Relaxed point defects in PbS (Cmcm)

Each is one defect in a periodic cell, named by the atoms that it adds and removes. Nearby atoms may have rearranged, and its site needn't be the most stable one. Unless it was free, the lattice is the bulk crystal's, which may come from another functional.

One Pb vacancy (Pb23S24, charge -2), relaxed in HSE06:
47
Lattice="0 -11.7337 0 -6.1959 -5.8668 8.5164 -6.1959 -5.8668 -8.5164" pbc="T T T"
S -6.198 -13.206 -7.414
Pb -8.207 -13.253 -5.388
Pb -4.211 -13.27 -5.4
S -6.199 -9.917 -5.413
Pb -6.165 -7.239 -5.392
S -8.323 -15.894 -5.268
S -4.066 -4.172 -5.256
S -8.241 -19.263 -3.196
Pb -6.213 -16.081 -3.242
S -6.199 -13.42 -3.204
Pb -8.295 -10.199 -3.167
Pb -4.102 -10.228 -3.174
S -4.151 -7.561 -3.212
S -8.243 -15.893 -1.09
Pb -4.111 -13.268 -1.072
Pb -8.281 -13.247 -1.085
S -10.276 -10.079 -1.13
S -6.2 -10.053 -1.076
S -2.13 -10.102 -1.142
Pb -6.194 -7.408 -1.094
S -4.155 -4.18 -1.097
Pb -10.392 -19.174 -1.009
Pb -1.986 -7.466 -0.996
S -8.26 -19.319 1.077
Pb -10.426 -16.111 1.055
Pb -6.197 -16.105 1.058
S -6.192 -13.451 1.083
S -10.293 -13.421 1.082
S -2.095 -13.426 1.083
Pb -8.373 -10.247 1.064
Pb -4.029 -10.25 1.073
S -4.126 -7.588 1.077
Pb -1.963 -4.383 1.053
S -8.233 -15.922 3.198
Pb -8.268 -13.28 3.192
Pb -4.116 -13.266 3.2
S -6.197 -10.063 3.178
Pb -6.203 -7.42 3.219
S -4.158 -4.176 3.191
Pb -8.311 -10.238 5.289
Pb -4.091 -10.21 5.28
S -8.231 -19.299 5.377
Pb -6.186 -16.121 5.354
S -6.191 -13.455 5.359
S -4.15 -7.533 5.372
S -6.194 -9.936 7.521
Pb -6.224 -7.261 7.517

One interstitial Pb atom (Pb25S24), loosely relaxed in r2SCAN+rVV10:
49
Lattice="0 -11.7337 0 -6.1959 -5.8668 8.5164 -6.1959 -5.8668 -8.5164" pbc="T T T"
S -6.145 -13.372 -7.392
Pb -6.14 -16.1 -7.333
S -6.325 -10.043 -5.66
Pb -6.204 -7.37 -5.439
S -8.262 -15.823 -5.285
Pb -4.138 -13.196 -5.345
Pb -8.249 -13.141 -5.348
S -4.146 -4.13 -5.198
S -8.259 -19.257 -3.2
Pb -6.255 -16.102 -3.224
S -6.236 -13.373 -3.183
Pb -5.078 -10.385 -3.173
Pb -8.281 -10.144 -3.195
S -4.155 -7.762 -3.194
S -4.155 -4.196 -1.201
S -8.274 -15.822 -1.122
Pb -4.155 -13.271 -1.072
Pb -8.26 -13.147 -1.061
Pb -2.054 -7.395 -1.135
Pb -10.328 -19.039 -1.016
Pb -6.158 -7.319 -1.042
S -10.221 -9.964 -0.718
S -6.281 -9.975 -0.728
S -2.062 -9.939 -0.599
Pb -6.203 -16.144 0.929
Pb -2.082 -4.442 0.852
Pb -10.379 -16.125 0.951
S -10.349 -13.407 1.042
S -6.167 -13.421 1.032
S -2.07 -13.428 0.981
S -8.256 -19.235 1.146
S -4.17 -7.515 1.119
Pb -4.166 -10.234 1.196
Pb -8.246 -10.219 1.265
S -8.267 -15.942 2.812
S -4.046 -4.203 2.845
Pb -4.104 -13.258 3.059
Pb -8.238 -13.351 3.164
Pb -6.164 -7.322 3.179
S -6.183 -9.988 3.313
S -8.25 -19.485 5.33
Pb -5.275 -16.21 5.348
S -6.174 -13.597 5.333
Pb -8.276 -10.446 5.29
Pb -4.092 -10.244 5.292
S -4.085 -7.505 5.339
Pb -8.269 -16.784 5.413
S -6.182 -10.073 7.316
Pb -6.159 -7.413 7.435

One interstitial Pb atom (Pb25S24, charge +1, atomic moments summing to 0.6 μB), loosely relaxed in r2SCAN+rVV10:
49
Lattice="0 -11.7337 0 -6.1959 -5.8668 8.5164 -6.1959 -5.8668 -8.5164" pbc="T T T"
Pb -6.142 -16.092 -7.368
S -6.146 -13.382 -7.405
S -6.329 -10.022 -5.546
Pb -8.25 -13.156 -5.351
Pb -4.137 -13.228 -5.352
Pb -6.213 -7.323 -5.412
S -8.26 -15.849 -5.313
S -4.139 -4.163 -5.229
S -8.257 -19.251 -3.186
Pb -6.245 -16.069 -3.219
S -6.229 -13.348 -3.177
Pb -4.961 -10.318 -3.205
Pb -8.274 -10.152 -3.192
S -4.142 -7.713 -3.192
S -4.134 -4.197 -1.172
S -8.273 -15.848 -1.096
Pb -4.171 -13.27 -1.055
Pb -8.26 -13.16 -1.053
Pb -2.055 -7.404 -1.102
Pb -10.318 -19.02 -1.032
Pb -6.177 -7.311 -1.046
S -6.298 -10.003 -0.865
S -10.215 -9.98 -0.849
S -2.069 -9.974 -0.645
Pb -2.082 -4.418 0.876
Pb -10.373 -16.118 0.975
Pb -6.194 -16.132 0.955
S -6.155 -13.423 1.049
S -2.066 -13.431 1.017
S -8.257 -19.265 1.116
S -10.361 -13.411 1.054
S -4.175 -7.523 1.108
Pb -8.247 -10.231 1.238
Pb -4.163 -10.227 1.167
S -8.264 -15.947 2.836
S -4.03 -4.176 2.972
Pb -4.103 -13.209 3.098
Pb -8.249 -13.344 3.159
Pb -6.162 -7.347 3.171
S -6.196 -10.013 3.278
S -8.256 -19.533 5.318
Pb -5.383 -16.151 5.334
S -6.179 -13.554 5.335
Pb -8.269 -10.485 5.294
Pb -4.091 -10.206 5.294
S -4.094 -7.482 5.339
Pb -8.271 -16.884 5.4
S -6.195 -10.085 7.34
Pb -6.161 -7.424 7.458

One interstitial Pb atom (Pb25S24, charge +4), relaxed in HSE06:
49
Lattice="0 -11.7337 0 -6.1959 -5.8668 8.5164 -6.1959 -5.8668 -8.5164" pbc="T T T"
Pb -6.171 -16.051 -7.375
S -6.155 -13.379 -7.365
Pb -3.977 -13.329 -5.379
S -6.228 -9.989 -5.363
S -4.138 -4.238 -5.357
S -8.27 -15.822 -5.289
Pb -6.121 -7.308 -5.309
Pb -8.273 -13.14 -5.234
Pb -4.788 -10.821 -3.268
S -8.263 -19.123 -3.162
Pb -6.234 -16.044 -3.2
S -6.181 -13.305 -3.171
Pb -8.265 -10.018 -3.193
S -4.085 -7.462 -3.132
Pb -10.392 -19.086 -1.084
S -8.262 -15.828 -1.122
Pb -8.251 -13.155 -1.143
S -10.299 -10.028 -1.077
S -6.227 -10.042 -1.091
Pb -6.17 -7.369 -1.086
Pb -4.022 -13.325 -1.045
S -2.072 -10.152 -0.994
S -4.107 -4.239 -1.04
Pb -2.083 -7.089 -0.497
S -8.263 -19.301 1.012
Pb -10.38 -16.075 0.959
Pb -6.136 -16.131 0.968
S -6.128 -13.457 1.008
S -10.382 -13.406 1.018
Pb -8.271 -10.191 1.01
Pb -4.16 -10.225 1.138
Pb -2.058 -4.225 1.108
S -2.05 -13.322 1.158
S -4.178 -7.548 1.155
Pb -8.234 -13.076 2.665
S -6.212 -10.141 3.145
S -4.108 -4.146 3.149
S -8.259 -15.91 3.153
Pb -4.168 -13.199 3.205
Pb -6.319 -7.497 3.169
S -8.261 -19.412 5.326
Pb -5.552 -16.66 5.282
S -6.24 -13.372 5.349
Pb -8.267 -10.393 5.297
Pb -4.091 -10.177 5.319
S -4.141 -7.434 5.343
Pb -8.28 -14.824 5.38
S -6.214 -10.089 7.466
Pb -6.315 -7.434 7.477

One interstitial Pb atom (Pb25S24, charge +3, atomic moments summing to 0.7 μB), relaxed in HSE06:
49
Lattice="0 -11.7337 0 -6.1959 -5.8668 8.5164 -6.1959 -5.8668 -8.5164" pbc="T T T"
Pb -6.1 -16.059 -7.315
S -6.088 -13.378 -7.303
S -6.253 -9.985 -5.378
S -8.26 -15.873 -5.302
Pb -8.297 -13.198 -5.272
Pb -6.157 -7.31 -5.292
S -4.07 -4.195 -5.334
Pb -4.993 -11.113 -3.345
S -8.292 -19.174 -3.178
Pb -6.132 -16.1 -3.185
S -6.306 -13.39 -3.161
Pb -8.377 -10.078 -3.195
S -4.206 -7.058 -3.175
Pb -2.677 -9.116 -3.146
S -6.204 -10.031 -1.165
Pb -10.324 -19.084 -1.087
S -8.246 -15.87 -1.121
Pb -8.302 -13.191 -1.105
S -10.305 -10.025 -1.065
Pb -6.103 -7.353 -1.098
S -4.093 -4.154 -1.082
Pb -3.955 -13.263 -0.984
S -1.918 -10.013 -0.814
Pb -1.824 -7.183 -0.61
S -8.249 -19.307 0.999
Pb -10.337 -16.079 1.002
Pb -6.157 -16.102 0.958
S -6.128 -13.417 0.98
Pb -8.162 -10.204 1.018
S -10.36 -13.407 1.066
S -2.12 -13.368 1.135
Pb -4.073 -10.232 1.118
S -4.132 -7.559 1.073
Pb -2.119 -4.29 1.087
Pb -8.131 -13.11 2.768
S -8.192 -15.89 2.988
Pb -10.011 -19.173 3.089
Pb -4.164 -13.187 3.213
S -6.196 -10.094 3.159
Pb -6.149 -7.437 3.206
S -4.165 -4.133 3.179
S -8.22 -19.324 5.332
Pb -5.84 -16.306 5.349
Pb -8.215 -10.314 5.318
Pb -4.082 -10.211 5.334
S -4.156 -7.523 5.339
S -6.405 -13.618 5.357
S -6.233 -10.089 7.468
Pb -6.224 -7.418 7.457

One interstitial Pb atom (Pb25S24, charge +2), relaxed in HSE06:
49
Lattice="0 -11.7337 0 -6.1959 -5.8668 8.5164 -6.1959 -5.8668 -8.5164" pbc="T T T"
Pb -6.124 -16.106 -7.313
S -6.082 -13.408 -7.301
S -6.25 -9.986 -5.373
S -8.282 -15.893 -5.301
Pb -8.289 -13.226 -5.291
Pb -6.132 -7.32 -5.262
S -4.037 -4.124 -5.289
Pb -5.079 -11.171 -3.308
S -8.306 -19.196 -3.182
Pb -6.062 -16.135 -3.177
S -6.349 -13.444 -3.155
Pb -8.424 -10.1 -3.195
Pb -2.819 -9.187 -3.173
S -4.24 -6.974 -3.157
S -6.226 -10.008 -1.15
Pb -10.344 -19.09 -1.09
S -8.254 -15.881 -1.111
Pb -8.298 -13.201 -1.086
S -10.327 -10.03 -1.078
Pb -6.094 -7.333 -1.091
S -4.045 -4.133 -1.117
Pb -3.923 -13.259 -0.984
S -1.899 -9.942 -0.743
Pb -1.818 -7.205 -0.66
Pb -6.168 -16.114 0.939
S -8.253 -19.314 1.008
Pb -10.291 -16.09 1.009
S -6.107 -13.405 0.958
S -10.351 -13.415 1.085
S -2.116 -13.377 1.125
Pb -8.169 -10.213 1.051
Pb -4.043 -10.231 1.102
S -4.134 -7.554 1.066
Pb -2.099 -4.306 1.079
Pb -8.085 -13.154 2.792
S -8.122 -15.894 2.878
Pb -10.01 -19.119 3.077
Pb -4.153 -13.185 3.217
S -6.191 -10.072 3.154
Pb -6.143 -7.416 3.205
S -4.172 -4.132 3.187
S -8.191 -19.281 5.332
Pb -5.916 -16.262 5.343
Pb -8.227 -10.293 5.297
Pb -4.091 -10.207 5.338
S -4.149 -7.525 5.338
S -6.392 -13.595 5.353
S -6.226 -10.069 7.473
Pb -6.202 -7.412 7.463

One interstitial Pb atom (Pb25S24, charge +1, atomic moments summing to 0.6 μB), relaxed in HSE06:
49
Lattice="0 -11.7337 0 -6.1959 -5.8668 8.5164 -6.1959 -5.8668 -8.5164" pbc="T T T"
Pb -6.143 -16.077 -7.358
S -6.151 -13.392 -7.408
S -6.334 -10.015 -5.547
Pb -4.144 -13.248 -5.361
Pb -6.218 -7.334 -5.416
S -8.259 -15.85 -5.308
Pb -8.252 -13.178 -5.347
S -4.131 -4.162 -5.222
S -8.258 -19.261 -3.181
Pb -6.24 -16.053 -3.213
S -6.227 -13.354 -3.18
Pb -4.967 -10.288 -3.209
Pb -8.273 -10.144 -3.194
S -4.149 -7.72 -3.184
S -4.135 -4.197 -1.173
S -8.269 -15.854 -1.1
Pb -4.177 -13.291 -1.056
Pb -8.264 -13.187 -1.069
Pb -2.054 -7.395 -1.107
Pb -10.309 -19.029 -1.025
Pb -6.184 -7.32 -1.04
S -10.215 -9.97 -0.855
S -6.301 -9.994 -0.868
S -2.068 -9.955 -0.646
Pb -2.083 -4.398 0.879
Pb -10.373 -16.106 0.972
Pb -6.193 -16.12 0.954
S -2.064 -13.438 1.021
S -8.254 -19.269 1.12
S -10.364 -13.419 1.057
S -6.157 -13.432 1.052
S -4.172 -7.533 1.104
Pb -8.249 -10.21 1.239
Pb -4.158 -10.212 1.175
S -8.263 -15.931 2.825
S -4.023 -4.169 2.971
Pb -4.097 -13.221 3.091
Pb -8.251 -13.342 3.168
Pb -6.155 -7.363 3.162
S -6.205 -10.011 3.284
S -8.255 -19.545 5.313
Pb -5.374 -16.129 5.326
S -6.172 -13.564 5.344
Pb -8.271 -10.477 5.31
Pb -4.097 -10.187 5.3
S -4.097 -7.488 5.336
Pb -8.268 -16.895 5.388
S -6.197 -10.085 7.34
Pb -6.154 -7.442 7.455

One interstitial Pb atom (Pb25S24), relaxed in HSE06:
49
Lattice="0 -11.7337 0 -6.1959 -5.8668 8.5164 -6.1959 -5.8668 -8.5164" pbc="T T T"
S -6.151 -13.382 -7.393
Pb -6.137 -16.084 -7.322
S -6.324 -10.035 -5.667
Pb -4.141 -13.21 -5.352
Pb -6.205 -7.38 -5.443
S -8.26 -15.819 -5.274
Pb -8.253 -13.159 -5.343
S -4.138 -4.124 -5.188
S -8.257 -19.272 -3.191
Pb -6.249 -16.084 -3.214
S -6.236 -13.375 -3.187
Pb -5.081 -10.376 -3.177
Pb -8.277 -10.141 -3.199
S -4.163 -7.786 -3.185
S -4.157 -4.191 -1.202
S -8.271 -15.828 -1.127
Pb -4.159 -13.286 -1.074
Pb -8.263 -13.173 -1.078
Pb -2.055 -7.39 -1.141
Pb -10.325 -19.048 -1.013
Pb -6.158 -7.328 -1.039
S -10.225 -9.952 -0.72
S -6.282 -9.965 -0.726
S -2.06 -9.922 -0.592
Pb -10.38 -16.115 0.944
Pb -6.199 -16.132 0.925
Pb -2.083 -4.425 0.854
S -10.35 -13.415 1.045
S -6.171 -13.429 1.037
S -2.068 -13.438 0.983
S -8.253 -19.244 1.149
S -4.168 -7.522 1.118
Pb -4.163 -10.215 1.207
Pb -8.25 -10.204 1.264
S -8.267 -15.93 2.793
S -4.043 -4.197 2.839
Pb -4.104 -13.27 3.053
Pb -8.242 -13.354 3.167
Pb -6.16 -7.334 3.171
S -6.193 -9.981 3.322
S -8.249 -19.485 5.328
Pb -5.263 -16.206 5.339
S -6.168 -13.624 5.341
Pb -8.278 -10.429 5.305
Pb -4.097 -10.22 5.301
S -4.088 -7.507 5.334
Pb -8.269 -16.78 5.402
S -6.184 -10.067 7.314
Pb -6.155 -7.424 7.431

One interstitial S atom (Pb24S25, charge +4), relaxed in HSE06:
49
Lattice="0 -11.7337 0 -6.1959 -5.8668 8.5164 -6.1959 -5.8668 -8.5164" pbc="T T T"
Pb -6.118 -16.002 -7.353
S -6.138 -13.331 -7.352
Pb -3.982 -13.301 -5.36
S -6.214 -9.991 -5.353
Pb -6.202 -7.323 -5.356
S -4.124 -4.222 -5.426
S -8.281 -15.85 -5.265
Pb -8.261 -13.183 -5.245
Pb -4.609 -10.673 -3.339
S -8.263 -19.215 -3.186
Pb -6.224 -16.05 -3.17
S -6.126 -13.324 -3.193
Pb -8.257 -10.123 -3.188
S -3.7 -7.813 -3.064
S -8.259 -15.848 -1.169
Pb -4.123 -13.325 -1.086
Pb -8.23 -13.171 -1.112
S -6.164 -10.088 -1.142
S -10.342 -10.05 -1.115
S -4.057 -4.237 -1.107
Pb -10.284 -19.117 -1.034
S -2.078 -9.75 -0.969
Pb -6.195 -7.427 -1.035
Pb -2.047 -6.919 -0.499
S -8.248 -19.326 0.892
Pb -10.295 -16.11 0.996
Pb -6.244 -16.139 1.029
S -10.43 -13.415 0.975
S -6.111 -13.443 0.983
Pb -8.259 -10.284 1.049
S -4.174 -7.501 1.143
Pb -2.08 -4.149 1.119
Pb -4.205 -10.182 1.169
S -2.072 -13.237 1.278
Pb -8.264 -13.265 2.774
S -8.291 -15.921 2.859
S -6.213 -10.105 3.086
Pb -4.103 -13.186 3.188
Pb -6.286 -7.454 3.188
S -4.146 -4.122 3.187
S -8.263 -19.309 5.265
Pb -5.709 -16.539 5.253
Pb -8.266 -10.265 5.329
S -4.203 -7.436 5.325
S -6.644 -13.685 5.444
Pb -4.103 -10.163 5.356
S -8.269 -14.919 5.656
S -6.314 -10.07 7.408
Pb -6.235 -7.428 7.448

One interstitial S atom (Pb24S25, charge +3, atomic moments summing to 0.7 μB), relaxed in HSE06:
49
Lattice="0 -11.7337 0 -6.1959 -5.8668 8.5164 -6.1959 -5.8668 -8.5164" pbc="T T T"
Pb -6.178 -16.008 -7.401
S -6.224 -13.353 -7.449
S -8.301 -15.921 -5.351
S -4.169 -4.2 -5.401
Pb -8.284 -13.248 -5.303
Pb -4.22 -13.235 -5.328
S -6.157 -9.956 -5.321
Pb -6.2 -7.252 -5.276
Pb -4.213 -10.153 -3.265
S -8.278 -19.239 -3.181
Pb -6.206 -16.103 -3.179
S -6.2 -13.429 -3.187
Pb -8.095 -10.158 -3.189
S -4.145 -7.481 -3.146
S -1.92 -9.66 -1.214
S -8.281 -15.939 -1.111
Pb -8.247 -13.261 -1.112
Pb -4.202 -13.266 -1.097
S -10.331 -10.049 -1.147
S -6.197 -10.035 -1.096
Pb -6.311 -7.359 -1.093
S -4.136 -4.222 -1.085
Pb -10.354 -19.127 -0.959
Pb -2.501 -6.875 -0.805
S -8.315 -19.395 1.044
Pb -10.31 -16.103 1.007
S -10.373 -13.408 1.039
Pb -8.295 -10.35 1.014
Pb -6.223 -16.12 1.077
S -6.184 -13.453 1.074
S -2.107 -13.324 1.133
Pb -4.252 -10.208 1.14
S -4.231 -7.552 1.143
Pb -1.953 -4.235 1.16
S -8.394 -15.979 3.019
Pb -8.431 -13.309 2.99
Pb -4.102 -13.208 3.129
S -6.205 -10.188 3.082
Pb -6.446 -7.543 3.102
S -4.119 -4.146 3.175
Pb -5.434 -5.235 5.232
S -8.286 -19.283 5.31
Pb -4.057 -10.303 5.341
Pb -8.355 -10.211 5.282
S -4.062 -7.654 5.331
S -7.223 -14.874 5.599
S -6.395 -13.069 5.649
S -6.293 -10.092 7.398
Pb -6.306 -7.48 7.507

One interstitial S atom (Pb24S25, charge +2), relaxed in HSE06:
49
Lattice="0 -11.7337 0 -6.1959 -5.8668 8.5164 -6.1959 -5.8668 -8.5164" pbc="T T T"
Pb -5.57 -16.88 -7.477
S -6.198 -12.851 -7.027
S -7.983 -15.484 -5.707
S -6.341 -10.051 -5.354
S -4.146 -4.139 -5.357
Pb -4.071 -13.203 -5.201
Pb -6.299 -7.451 -5.235
Pb -8.614 -12.802 -5.081
Pb -6.16 -16.004 -3.19
S -6.249 -13.357 -3.163
Pb -4.153 -10.283 -3.238
S -4.19 -7.58 -3.207
S -8.33 -19.191 -3.106
Pb -8.179 -10.104 -3.101
S -2.234 -10.224 -1.264
Pb -2.27 -7.528 -1.217
S -4.188 -4.223 -1.164
Pb -10.323 -19.075 -1.079
Pb -4.182 -13.267 -1.057
S -6.196 -9.959 -1.051
S -8.304 -15.905 -1.045
Pb -8.264 -13.235 -1.03
S -10.326 -10.006 -1.015
Pb -6.219 -7.266 -1.016
Pb -4.163 -10.183 0.994
S -8.256 -19.255 1.104
Pb -10.229 -16.123 1.064
Pb -6.193 -16.115 1.084
S -10.265 -13.481 1.143
S -6.198 -13.444 1.092
S -2.077 -13.425 1.057
Pb -8.116 -10.179 1.085
S -0.921 -8.737 1.129
S -4.18 -7.507 1.103
Pb -2.114 -4.36 1.051
S -8.254 -15.949 3.189
Pb -8.259 -13.275 3.171
Pb -4.213 -13.289 3.181
S -6.18 -10.055 3.201
Pb -6.27 -7.383 3.192
S -4.139 -4.235 3.181
Pb -6.225 -16.131 5.346
Pb -8.269 -10.361 5.309
S -8.251 -19.422 5.399
S -6.17 -13.464 5.367
Pb -4.227 -10.231 5.4
S -4.17 -7.582 5.393
S -6.161 -10.177 7.362
Pb -6.39 -7.52 7.396

One interstitial S atom (Pb24S25, charge +1, atomic moments summing to 0.7 μB), loosely relaxed in HSE06:
49
Lattice="0 -11.7337 0 -6.1959 -5.8668 8.5164 -6.1959 -5.8668 -8.5164" pbc="T T T"
S -6.287 -13.926 -8.041
Pb -6.143 -16.512 -7.299
S -6.267 -12.44 -6.726
S -8.224 -15.902 -5.408
S -4.202 -4.173 -5.359
S -6.281 -9.992 -5.282
Pb -6.222 -7.397 -5.266
Pb -8.467 -13.294 -5.125
Pb -3.973 -13.254 -5.121
S -8.26 -19.299 -3.185
Pb -6.206 -16.088 -3.163
Pb -4.183 -10.285 -3.166
Pb -8.247 -10.245 -3.175
S -4.218 -7.608 -3.238
S -6.239 -13.432 -3.143
Pb -10.253 -19.159 -1.217
Pb -2.245 -7.391 -1.224
S -8.311 -15.933 -1.076
S -10.346 -10.089 -1.108
S -2.146 -10.069 -1.142
S -6.227 -10.047 -1.059
S -4.163 -4.206 -1.091
Pb -8.264 -13.26 -1.021
Pb -4.17 -13.272 -1.023
Pb -6.241 -7.391 -1.038
Pb -10.284 -16.114 1.041
S -8.317 -19.297 1.087
Pb -6.215 -16.141 1.09
S -6.225 -13.471 1.08
S -10.363 -13.442 1.089
S -2.092 -13.382 1.063
Pb -8.277 -10.23 1.067
Pb -4.092 -10.23 1.051
S -4.105 -7.553 1.106
Pb -2.155 -4.344 1.063
S -8.312 -15.969 3.166
Pb -8.299 -13.297 3.172
Pb -4.199 -13.28 3.169
S -6.222 -10.065 3.177
Pb -6.222 -7.41 3.178
S -4.148 -4.217 3.174
S -6.22 -13.468 5.283
Pb -8.224 -10.29 5.34
S -8.22 -19.356 5.41
Pb -6.23 -16.137 5.362
Pb -4.199 -10.284 5.353
S -4.197 -7.61 5.377
S -6.225 -10.114 7.395
Pb -6.247 -7.454 7.497

One interstitial S atom (Pb24S25), loosely relaxed in HSE06:
49
Lattice="0 -11.7337 0 -6.1959 -5.8668 8.5164 -6.1959 -5.8668 -8.5164" pbc="T T T"
S -6.277 -13.936 -8.084
Pb -6.17 -16.492 -7.308
S -6.132 -12.378 -6.793
S -8.215 -15.918 -5.41
S -6.214 -9.925 -5.361
S -4.188 -4.139 -5.392
Pb -6.184 -7.326 -5.25
Pb -8.389 -13.252 -5.19
Pb -3.975 -13.214 -5.148
S -4.188 -7.591 -3.257
S -8.251 -19.304 -3.217
S -6.206 -13.405 -3.164
Pb -4.156 -10.264 -3.184
Pb -8.224 -10.237 -3.179
Pb -6.193 -16.054 -3.148
Pb -10.272 -19.143 -1.171
S -10.269 -10.094 -1.165
S -2.137 -10.079 -1.179
Pb -2.204 -7.397 -1.198
S -8.276 -15.904 -1.1
S -6.202 -10.034 -1.088
S -4.126 -4.183 -1.112
Pb -4.108 -13.25 -1.022
Pb -8.243 -13.227 -1.038
Pb -6.218 -7.378 -1.037
Pb -8.304 -10.216 1.05
S -4.124 -7.561 1.045
S -8.282 -19.283 1.07
Pb -6.185 -16.113 1.093
Pb -10.295 -16.02 1.059
S -6.191 -13.452 1.063
S -2.068 -13.354 1.058
S -10.303 -13.303 1.084
Pb -4.092 -10.229 1.052
Pb -2.074 -4.323 1.075
S -8.257 -15.923 3.164
Pb -8.257 -13.25 3.17
Pb -4.128 -13.263 3.187
S -6.196 -10.054 3.163
Pb -6.189 -7.406 3.188
S -4.129 -4.205 3.159
Pb -6.194 -16.114 5.338
S -6.187 -13.456 5.274
S -8.168 -19.337 5.413
Pb -8.213 -10.263 5.351
Pb -4.157 -10.254 5.353
S -4.166 -7.589 5.382
S -6.198 -10.076 7.394
Pb -6.183 -7.404 7.462

One interstitial S atom (Pb24S25, charge -2), relaxed in HSE06:
49
Lattice="0 -11.7337 0 -6.1959 -5.8668 8.5164 -6.1959 -5.8668 -8.5164" pbc="T T T"
Pb -6.276 -16.106 -7.393
S -6.28 -13.386 -7.409
S -6.268 -10.059 -5.377
S -8.36 -15.82 -5.318
Pb -4.213 -13.309 -5.296
Pb -8.43 -13.165 -5.338
Pb -6.147 -7.408 -5.282
S -4.257 -4.231 -5.328
S -8.309 -19.326 -3.18
Pb -6.305 -16.09 -3.215
S -6.294 -13.424 -3.198
Pb -7.957 -10.226 -3.184
S -4.128 -7.678 -3.202
Pb -3.61 -10.342 -3.132
S -8.367 -15.888 -1.136
Pb -4.22 -13.283 -1.126
Pb -8.367 -13.246 -1.087
S -6.218 -10.078 -1.066
Pb -6.163 -7.426 -1.105
S -4.258 -4.202 -1.138
Pb -2.073 -7.288 -0.982
Pb -10.343 -18.983 -0.892
S -2.31 -9.87 -0.7
S -10.294 -9.912 -0.602
Pb -6.258 -16.223 0.947
Pb -2.011 -4.31 0.932
Pb -10.389 -16.018 1.005
S -6.256 -13.492 1.004
S -10.427 -13.374 1.031
S -2.088 -13.35 1.009
S -8.29 -19.259 1.111
S -4.262 -7.423 1.131
Pb -8.228 -10.211 1.167
Pb -4.209 -10.123 1.172
S -4.114 -4.192 2.681
S -8.44 -15.874 2.891
Pb -4.121 -13.251 2.933
Pb -8.23 -13.288 3.138
S -6.292 -10.101 3.332
Pb -6.426 -7.312 3.427
S -8.479 -19.713 5.287
Pb -5.025 -15.722 5.312
Pb -8.302 -10.573 5.308
Pb -4.301 -10.331 5.286
S -4.192 -7.587 5.322
S -7.094 -17.092 5.412
S -6.25 -13.335 5.395
S -6.276 -10.105 7.264
Pb -6.264 -7.284 7.302
